Relaxed structures: RuAl(110) on NaCl(110) (rock salt structure)

The metal film is strained to fit the substrate, and the learned potential PET-MAD placed it. DFT then relaxed the substrate's upper half and the film's two nearest planes, with the rest of the film rigid.

The substrate's slab alone (25 Cl and 25 Na atoms), relaxed in r2SCAN+rVV10:
50
Lattice="-7.8732 5.5672 0 -3.9366 -11.1344 0 0 0 28.0829" pbc="T T F"
Cl -9.835 -5.568 5.5
Cl -5.898 -5.568 5.5
Cl -9.835 0 5.5
Cl -5.898 0 5.5
Cl -1.961 0 5.5
Na -5.91 -8.346 5.679
Na -9.847 -2.779 5.679
Na -5.91 -2.779 5.679
Na -1.974 -2.779 5.679
Na -5.91 2.788 5.679
Na -11.8 -5.565 7.423
Na -7.864 -5.565 7.423
Na -3.927 -5.565 7.423
Na -7.864 0.002 7.423
Na -3.927 0.002 7.423
Cl -3.937 -8.351 7.505
Cl -7.873 -2.783 7.505
Cl -3.937 -2.783 7.505
Cl -7.873 2.784 7.505
Cl -3.937 2.784 7.505
Na -5.905 -8.351 9.481
Cl -9.841 -5.567 9.481
Cl -5.905 -5.567 9.481
Cl -1.968 -5.567 9.481
Na -9.841 -2.784 9.481
Na -5.905 -2.784 9.481
Na -1.968 -2.784 9.481
Cl -5.905 0 9.481
Cl -1.968 0 9.481
Na -5.905 2.784 9.481
Cl -3.934 -8.337 11.442
Cl -7.864 -2.764 11.447
Cl -3.929 -2.764 11.434
Cl -7.888 2.784 11.444
Cl -3.942 2.786 11.443
Na -11.804 -5.553 11.483
Na -7.879 -5.558 11.48
Na -3.937 -5.56 11.474
Na -7.875 0.006 11.536
Na -3.906 0.019 11.513
Na -5.907 -8.315 13.294
Na -9.832 -2.775 13.3
Na -5.878 -2.782 13.285
Na -1.987 -2.748 13.294
Na -5.924 2.802 13.29
Cl -9.84 -5.557 13.361
Cl -5.92 -5.566 13.397
Cl -2.018 -5.548 13.437
Cl -5.871 0.001 13.442
Cl -1.931 0.064 13.444

The substrate's slab alone (25 Cl and 25 Na atoms), relaxed in r2SCAN+rVV10:
50
Lattice="-7.8732 5.5672 0 -3.9366 -11.1344 0 0 0 28.0829" pbc="T T F"
Cl -9.835 -5.568 5.5
Cl -5.898 -5.568 5.5
Cl -9.835 0 5.5
Cl -5.898 0 5.5
Cl -1.961 0 5.5
Na -5.91 -8.346 5.679
Na -9.847 -2.779 5.679
Na -5.91 -2.779 5.679
Na -1.974 -2.779 5.679
Na -5.91 2.788 5.679
Na -11.8 -5.565 7.423
Na -7.864 -5.565 7.423
Na -3.927 -5.565 7.423
Na -7.864 0.002 7.423
Na -3.927 0.002 7.423
Cl -3.937 -8.351 7.505
Cl -7.873 -2.783 7.505
Cl -3.937 -2.783 7.505
Cl -7.873 2.784 7.505
Cl -3.937 2.784 7.505
Na -5.905 -8.351 9.481
Cl -9.841 -5.567 9.481
Cl -5.905 -5.567 9.481
Cl -1.968 -5.567 9.481
Na -9.841 -2.784 9.481
Na -5.905 -2.784 9.481
Na -1.968 -2.784 9.481
Cl -5.905 0 9.481
Cl -1.968 0 9.481
Na -5.905 2.784 9.481
Cl -3.937 -8.35 11.452
Na -7.887 -5.563 11.539
Na -3.95 -5.563 11.539
Cl -7.874 -2.782 11.452
Cl -3.937 -2.782 11.452
Na -7.887 0.004 11.539
Na -3.951 0.004 11.539
Na -0.014 0.004 11.539
Cl -7.874 2.785 11.452
Cl -3.937 2.785 11.452
Na -5.91 -8.34 13.275
Na -9.847 -2.773 13.275
Na -5.91 -2.773 13.275
Na -1.974 -2.773 13.275
Na -5.91 2.795 13.275
Cl -9.856 -5.567 13.451
Cl -5.92 -5.567 13.451
Cl -1.983 -5.567 13.451
Cl -5.92 0 13.451
Cl -1.983 0 13.451

The strained film alone (36 Al and 36 Ru atoms), relaxed in r2SCAN+rVV10:
72
Lattice="-7.8732 5.5672 0 -3.9366 -11.1344 0 0 0 28.0829" pbc="T T F"
Ru -5.334 -9.84 15.631
Al -4.022 -7.675 15.56
Ru -6.646 -7.366 15.631
Al -9.271 -7.057 15.56
Ru -2.71 -5.51 15.631
Al -5.334 -5.201 15.56
Ru -7.958 -4.892 15.631
Al -10.583 -4.583 15.56
Al -1.397 -3.345 15.56
Ru -4.022 -3.036 15.631
Al -6.646 -2.727 15.56
Ru -9.271 -2.417 15.631
Al -2.71 -0.871 15.56
Ru -5.334 -0.562 15.631
Al -7.958 -0.253 15.56
Al -4.022 1.603 15.56
Ru -6.646 1.912 15.631
Ru -7.959 4.387 15.631
Ru -3.367 -8.914 17.726
Ru -4.679 -6.44 17.726
Ru -9.928 -5.821 17.726
Ru -5.991 -3.965 17.726
Ru -2.055 -2.11 17.726
Ru -7.304 -1.491 17.726
Ru -3.367 0.365 17.726
Ru -8.616 0.983 17.726
Ru -4.679 2.839 17.726
Al -5.991 -8.604 17.753
Al -7.304 -6.13 17.753
Al -3.367 -4.274 17.753
Al -8.616 -3.656 17.753
Al -4.679 -1.8 17.753
Al -9.928 -1.182 17.753
Al -0.743 0.056 17.753
Al -5.991 0.674 17.753
Al -7.304 3.148 17.753
Ru -5.336 -9.842 19.856
Al -4.024 -7.677 19.856
Ru -6.648 -7.368 19.856
Al -9.272 -7.059 19.856
Ru -2.711 -5.512 19.856
Al -5.336 -5.203 19.856
Ru -7.96 -4.893 19.856
Al -10.585 -4.584 19.856
Al -1.399 -3.347 19.856
Ru -4.024 -3.038 19.856
Al -6.648 -2.729 19.856
Ru -9.272 -2.419 19.856
Al -2.711 -0.873 19.856
Ru -5.336 -0.564 19.856
Al -7.96 -0.254 19.856
Al -4.024 1.601 19.856
Ru -6.648 1.911 19.856
Ru -7.96 4.385 19.856
Ru -3.368 -8.914 21.961
Al -5.992 -8.605 21.961
Ru -4.68 -6.44 21.961
Al -7.304 -6.131 21.961
Ru -9.929 -5.821 21.961
Al -3.368 -4.275 21.961
Ru -5.992 -3.966 21.961
Al -8.616 -3.656 21.961
Ru -2.055 -2.11 21.961
Al -4.68 -1.801 21.961
Ru -7.304 -1.491 21.961
Al -9.928 -1.182 21.961
Al -0.743 0.055 21.961
Ru -3.368 0.364 21.961
Al -5.992 0.674 21.961
Ru -8.616 0.983 21.961
Ru -4.68 2.839 21.961
Al -7.304 3.148 21.961
